Relaxed surfaces of NbTi4C4 (C2/m)

Miller indices refer to the conventional cell with roughly a = 10.2 Å, b = 3.1 Å, c = 7.5 Å, beta = 119.5°. A slab's termination, or an adsorbate's site, needn't be the most stable one. Unless it was free, the lattice is the bulk crystal's, which may come from another functional.

A (31-2) slab (16 C, 4 Nb and 16 Ti atoms), relaxed in r2SCAN:
36
Lattice="6.8702 0 0 -0.0266 6.9206 0 0 0 21.5692" pbc="T T F"
C 2.079 0.723 7.445
C 6.145 2.121 7.425
C 0.684 4.837 7.456
Ti 2.658 5.69 7.505
C 4.719 6.204 7.459
Nb 6.863 0.002 7.618
Ti 4.155 1.259 7.621
Ti 1.242 2.773 7.601
Ti 5.548 4.214 7.611
Ti 2.033 0.801 9.613
C 4.06 1.367 9.696
Nb 6.162 2.085 9.719
C 1.392 2.816 9.679
C 5.447 4.196 9.652
Ti 0.612 4.842 9.703
Ti 4.818 6.255 9.734
C -0.003 6.909 9.699
Ti 3.442 3.371 9.771
Ti 1.327 2.879 11.798
Nb 5.477 4.164 11.85
Ti 6.795 6.915 11.836
Ti 4.157 1.408 11.867
C 6.192 2.054 11.917
C 3.377 3.434 11.891
C 0.709 4.883 11.874
C 4.745 6.261 11.87
Ti 2.736 5.449 11.956
Ti 0.614 4.991 13.948
Ti 6.091 2.036 13.959
Ti 3.527 3.476 13.968
Nb 4.777 6.247 13.951
C 0.05 0.046 14.11
Ti 2.111 0.559 14.064
C 4.085 1.413 14.114
C 5.495 4.129 14.144
C 2.69 5.526 14.124

A (31-2) slab with H added as an adsorbate (16 C, 1 H, 4 Nb and 16 Ti atoms), relaxed in r2SCAN with the first 18 atoms held:
37
Lattice="6.8702 0 0 -0.0266 6.9206 0 0 0 21.5692" pbc="T T F"
C 2.079 0.723 6.195
C 6.145 2.121 6.175
C 0.684 4.837 6.206
C 4.719 6.204 6.209
Ti 2.658 5.69 6.255
Nb 6.863 0.002 6.368
Ti 4.155 1.259 6.371
Ti 1.242 2.773 6.351
Ti 5.548 4.214 6.361
Ti 2.033 0.801 8.363
C 4.06 1.367 8.446
C 1.392 2.816 8.429
C 5.447 4.196 8.402
C -0.003 6.909 8.449
Nb 6.162 2.085 8.469
Ti 3.442 3.371 8.521
Ti 0.612 4.842 8.453
Ti 4.818 6.255 8.484
Ti 1.327 2.879 10.542
Ti 4.157 1.408 10.615
C 3.376 3.439 10.637
Nb 5.474 4.168 10.596
C 0.708 4.885 10.62
C 4.748 6.262 10.62
Ti 6.796 6.915 10.582
C 6.192 2.056 10.663
Ti 2.735 5.457 10.701
Ti 6.086 2.04 12.699
H 1.342 2.803 12.702
Ti 3.527 3.482 12.711
Ti 0.613 4.997 12.695
Nb 4.777 6.253 12.704
Ti 2.113 0.551 12.785
C 0.047 0.057 12.863
C 4.071 1.415 12.872
C 5.5 4.131 12.898
C 2.688 5.518 12.885

A (31-2) slab with N added as an adsorbate (16 C, 1 N, 4 Nb and 16 Ti atoms), relaxed in r2SCAN with the first 18 atoms held:
37
Lattice="6.8702 0 0 -0.0266 6.9206 0 0 0 21.5692" pbc="T T F"
C 2.079 0.723 6.195
C 6.145 2.121 6.175
C 0.684 4.837 6.206
C 4.719 6.204 6.209
Ti 2.658 5.69 6.255
Nb 6.863 0.002 6.368
Ti 4.155 1.259 6.371
Ti 1.242 2.773 6.351
Ti 5.548 4.214 6.361
Ti 2.033 0.801 8.363
C 4.06 1.367 8.446
C 1.392 2.816 8.429
C 5.447 4.196 8.402
C -0.003 6.909 8.449
Nb 6.162 2.085 8.469
Ti 3.442 3.371 8.521
Ti 0.612 4.842 8.453
Ti 4.818 6.255 8.484
Ti 4.176 1.407 10.614
Ti 1.325 2.872 10.597
C 3.374 3.438 10.643
Nb 5.466 4.167 10.601
C 0.702 4.876 10.634
C 4.744 6.264 10.643
Ti 6.791 6.902 10.587
C 6.19 2.054 10.666
Ti 2.731 5.473 10.691
Ti 6.221 2.094 12.693
Ti 3.384 3.409 12.694
Ti 0.656 4.882 12.699
Nb 4.755 6.253 12.719
C 0.031 0.017 12.834
Ti 2.031 0.72 12.809
C 4.074 1.403 12.835
N 1.363 2.743 12.766
C 2.685 5.56 12.795
C 5.48 4.142 12.865

A (31-2) slab (16 C, 4 Nb and 16 Ti atoms), relaxed in HSE06+D4 with the first 18 atoms held:
36
Lattice="6.8702 0 0 -0.0266 6.9206 0 0 0 21.5692" pbc="T T F"
C 2.079 0.723 6.195
C 6.145 2.121 6.175
C 0.684 4.837 6.206
C 4.719 6.204 6.209
Ti 2.658 5.69 6.255
Nb 6.863 0.002 6.368
Ti 4.155 1.259 6.371
Ti 1.242 2.773 6.351
Ti 5.548 4.214 6.361
Ti 2.033 0.801 8.363
C 4.06 1.367 8.446
C 1.392 2.816 8.429
C 5.447 4.196 8.402
C -0.003 6.909 8.449
Nb 6.162 2.085 8.469
Ti 3.442 3.371 8.521
Ti 0.612 4.842 8.453
Ti 4.818 6.255 8.484
Ti 1.322 2.88 10.523
Ti 4.163 1.408 10.581
C 6.192 2.052 10.64
C 3.378 3.429 10.612
Nb 5.477 4.161 10.567
C 0.709 4.88 10.589
C 4.739 6.256 10.586
Ti 6.785 6.912 10.553
Ti 2.738 5.432 10.66
Ti 0.608 4.995 12.639
Nb 4.774 6.241 12.642
Ti 6.078 2.03 12.657
Ti 3.536 3.473 12.663
C 0.052 0.041 12.796
Ti 2.112 0.541 12.754
C 4.078 1.406 12.799
C 5.489 4.122 12.839
C 2.686 5.529 12.807

A (31-2) slab with H added as an adsorbate (16 C, 1 H, 4 Nb and 16 Ti atoms), relaxed in HSE06+D4 with the first 18 atoms held:
37
Lattice="6.8702 0 0 -0.0266 6.9206 0 0 0 21.5692" pbc="T T F"
C 2.079 0.723 6.195
C 6.145 2.121 6.175
C 0.684 4.837 6.206
C 4.719 6.204 6.209
Ti 2.658 5.69 6.255
Nb 6.863 0.002 6.368
Ti 4.155 1.259 6.371
Ti 1.242 2.773 6.351
Ti 5.548 4.214 6.361
Ti 2.033 0.801 8.363
C 4.06 1.367 8.446
C 1.392 2.816 8.429
C 5.447 4.196 8.402
C -0.003 6.909 8.449
Nb 6.162 2.085 8.469
Ti 3.442 3.371 8.521
Ti 0.612 4.842 8.453
Ti 4.818 6.255 8.484
Ti 1.327 2.878 10.5
Ti 4.163 1.403 10.586
C 6.198 2.051 10.642
C 3.376 3.43 10.613
Nb 5.477 4.163 10.565
C 0.716 4.883 10.591
C 4.744 6.255 10.587
Ti 6.791 6.916 10.551
Ti 2.739 5.437 10.662
Ti 0.604 5.003 12.643
Nb 4.78 6.241 12.649
Ti 6.067 2.026 12.652
Ti 3.552 3.477 12.665
C 0.054 0.047 12.804
Ti 2.124 0.522 12.751
C 4.067 1.403 12.815
H 1.35 2.789 12.768
C 2.688 5.519 12.831
C 5.497 4.128 12.852

A (31-2) slab with N added as an adsorbate (16 C, 1 N, 4 Nb and 16 Ti atoms), relaxed in HSE06+D4 with the first 18 atoms held:
37
Lattice="6.8702 0 0 -0.0266 6.9206 0 0 0 21.5692" pbc="T T F"
C 2.079 0.723 6.195
C 6.145 2.121 6.175
C 0.684 4.837 6.206
C 4.719 6.204 6.209
Ti 2.658 5.69 6.255
Nb 6.863 0.002 6.368
Ti 4.155 1.259 6.371
Ti 1.242 2.773 6.351
Ti 5.548 4.214 6.361
Ti 2.033 0.801 8.363
C 4.06 1.367 8.446
C 1.392 2.816 8.429
C 5.447 4.196 8.402
C -0.003 6.909 8.449
Nb 6.162 2.085 8.469
Ti 3.442 3.371 8.521
Ti 0.612 4.842 8.453
Ti 4.818 6.255 8.484
Ti 4.184 1.405 10.584
C 6.19 2.051 10.64
Ti 1.321 2.871 10.567
C 3.374 3.429 10.613
Nb 5.469 4.161 10.569
C 0.702 4.874 10.603
Ti 2.732 5.456 10.648
C 4.739 6.259 10.61
Ti 6.782 6.901 10.554
Ti 6.225 2.092 12.638
Ti 3.384 3.393 12.635
Ti 0.65 4.887 12.64
Ti 2.035 0.705 12.748
N 1.366 2.732 12.699
C 2.682 5.561 12.719
Nb 4.754 6.242 12.66
C 0.037 0.014 12.767
C 4.064 1.395 12.772
C 5.481 4.137 12.817
